Relaxed structures from a DFT study of the aqueous equilibrium [Fe(H2O)6]³⁺ + CO3²⁻ ⇌ [Fe(HCO3)(OH)(H2O)4]⁺ + H2O; ligand, in any protonation state: carbonate

They can include metastable forms and fragments. Learned potentials proposed many of the starting structures.

A dissolved species (1 C, 1 Fe, 10 H and 8 O atoms, charge +1, sextet), relaxed in B3LYP-D4 in a continuum of water:
20
pbc="F F F"
Fe 0.123 -0.142 -0.593
O -0.249 1.621 2.295
C 0.104 2.223 1.267
O 0.276 1.707 0.107
O 0.345 3.543 1.296
O -0.543 -0.786 1.325
O -1.95 0.157 -0.957
O 2.088 -0.587 0.092
O 0.648 0.203 -2.321
O -0.128 -2.233 -1.004
H 0.662 -0.488 -3.002
H -0.467 0.031 1.9
H 2.153 -1.159 0.875
H -0.858 -2.673 -0.536
H -2.253 -0.096 -1.846
H 0.196 3.88 2.198
H -0.028 -1.488 1.753
H -2.553 -0.281 -0.332
H -0.243 -2.453 -1.944
H 2.676 -0.98 -0.576

A dissolved species (1 C, 1 Fe, 8 H and 7 O atoms, charge +1, sextet), relaxed in B3LYP-D4 in a continuum of water:
17
pbc="F F F"
Fe -0.123 -0.006 -0.073
O -1.093 -0.202 -1.77
C -2.1 -0.865 -1.201
O -1.882 -1.005 0.088
O -3.083 -1.279 -1.811
O 1.603 1.048 -0.532
O 1.019 -1.719 -0.406
O -0.962 1.856 0.343
O 0.171 -0.253 1.972
H 1.729 1.969 -0.248
H 2.475 0.618 -0.54
H 1.3 -1.883 -1.323
H 1.807 -1.846 0.15
H -1.077 2.463 -0.408
H -0.56 2.376 1.059
H -0.309 -0.982 2.401
H 1.086 -0.291 2.3

A dissolved species (1 C, 1 Fe, 8 H and 7 O atoms, charge +1, sextet), relaxed in B3LYP-D4 in a continuum of water:
17
pbc="F F F"
Fe 0.225 0.577 -0.071
O -0.072 -1.609 0.434
C 1.092 -1.55 0.907
O 1.741 -0.449 0.863
O 1.696 -2.589 1.46
O -0.716 0.919 1.776
O -1.695 0.688 -0.893
O 0.833 -0.151 -1.943
O 0.922 2.251 -0.265
H 1.113 -3.37 1.437
H -1.09 1.807 1.91
H -1.406 0.287 2.041
H -1.854 0.177 -1.706
H -2.44 0.496 -0.297
H 0.377 -0.942 -2.278
H 0.842 0.492 -2.673
H 0.431 2.966 -0.703

A dissolved species (1 C, 1 Fe, 10 H and 8 O atoms, charge +1, sextet), relaxed in B3LYP-D4 in a continuum of water:
20
pbc="F F F"
Fe 0.045 -0.124 -0.62
O -0.201 1.635 2.285
C 0.233 2.208 1.271
O 0.374 1.689 0.109
O 0.609 3.496 1.322
O -0.699 -0.727 1.285
O -1.995 0.343 -0.978
O 1.968 -0.739 0.061
O 0.591 0.198 -2.347
O -0.393 -2.169 -1.097
H 0.504 -0.473 -3.043
H -0.561 0.078 1.867
H 1.99 -1.175 0.93
H 0.182 -2.557 -1.778
H -2.635 -0.119 -0.41
H 0.479 3.837 2.225
H -0.245 -1.47 1.715
H -2.296 0.202 -1.892
H -0.393 -2.802 -0.358
H 2.443 -1.332 -0.546

A dissolved species (1 C, 1 Fe, 10 H and 8 O atoms, charge +1, sextet), relaxed in B3LYP-D4 in a continuum of water:
20
pbc="F F F"
Fe 0.531 0.185 0.262
O -2.402 -1.505 0.221
C -2.408 -0.322 0.606
O -1.383 0.432 0.744
O -3.56 0.287 0.926
O 0.166 -1.866 -0.021
O 1.233 0.192 1.962
O 0.762 2.274 -0.037
O -0.021 0.296 -1.833
O 2.48 -0.118 -0.568
H 0.54 -2.425 0.679
H 2.192 0.156 2.112
H 2.51 -0.575 -1.426
H -0.016 -0.554 -2.304
H 0.088 2.715 -0.582
H -0.834 -1.951 0.045
H 0.824 2.792 0.784
H 3.111 -0.583 0.007
H 0.487 0.908 -2.39
H -4.299 -0.336 0.811

A dissolved species (1 C, 1 Fe, 10 H and 8 O atoms, charge +1, sextet), relaxed in B3LYP-D4 in a continuum of water:
20
pbc="F F F"
Fe 0.139 -0.158 -0.579
O -0.372 1.683 2.232
C 0.013 2.261 1.201
O 0.246 1.713 0.067
O 0.225 3.587 1.2
O -0.517 -0.77 1.352
O -1.942 0.083 -0.944
O 2.107 -0.554 0.127
O 0.67 0.161 -2.311
O -0.069 -2.262 -0.946
H 0.753 -0.551 -2.965
H -0.503 0.075 1.893
H 2.186 -1.198 0.851
H -0.798 -2.702 -0.477
H -2.235 -0.159 -1.839
H 0.032 3.946 2.085
H 0.033 -1.418 1.822
H -2.529 -0.391 -0.331
H -0.171 -2.504 -1.882
H 2.733 -0.844 -0.558

A dissolved species with 12 outer waters (1 C, 1 Fe, 34 H and 20 O atoms, charge +1, sextet), relaxed in B3LYP-D4 in a continuum of water:
56
pbc="F F F"
Fe 0.194 0.506 -0.478
O 0.463 2.465 2.269
C 0.818 2.962 1.173
O 0.786 2.338 0.054
O 1.266 4.206 1.087
O -0.169 0.023 1.597
O -1.776 1.165 -0.421
O 2.133 -0.213 -0.086
O 0.465 0.879 -2.323
O -0.369 -1.453 -0.917
H 0.348 0.124 -2.923
H 0.04 0.894 2.048
H 2.131 -0.97 0.547
H 0.266 -1.866 -1.577
H -2.528 0.51 -0.283
H 1.304 4.681 1.981
H 0.482 -0.644 1.924
H -1.976 1.685 -1.24
H -0.453 -2.098 -0.156
H 2.665 -0.485 -0.882
O -2.265 -4.805 -0.649
H -2.512 -4.029 -1.207
H -1.786 -5.403 -1.244
O 0.437 3.519 4.794
H 0.386 3.094 3.904
H -0.483 3.621 5.082
O 3.46 -0.786 -2.347
H 3.411 0.12 -2.75
H 4.394 -1.042 -2.339
O 1.4 5.587 3.315
H 1.083 4.955 4.008
H 2.32 5.788 3.548
O 2.869 1.702 -3.232
H 1.96 1.525 -2.873
H 3.236 2.396 -2.663
O -2.415 -1.439 2.251
H -1.677 -0.793 2.157
H -2.7 -1.395 3.176
O 1.263 -2.395 -2.763
H 1.498 -3.332 -2.687
H 2.113 -1.902 -2.679
O 1.584 -2.05 1.846
H 0.896 -2.712 1.609
H 2.078 -2.41 2.597
O -3.751 -0.541 0.008
H -3.59 -1.235 -0.669
H -3.423 -0.928 0.852
O -2.816 -2.381 -1.878
H -1.937 -1.967 -1.722
H -3.002 -2.266 -2.823
O -1.68 2.542 -2.771
H -2.224 2.219 -3.505
H -0.848 2.009 -2.812
O -0.732 -3.26 1.023
H -1.409 -2.788 1.56
H -1.228 -3.929 0.489
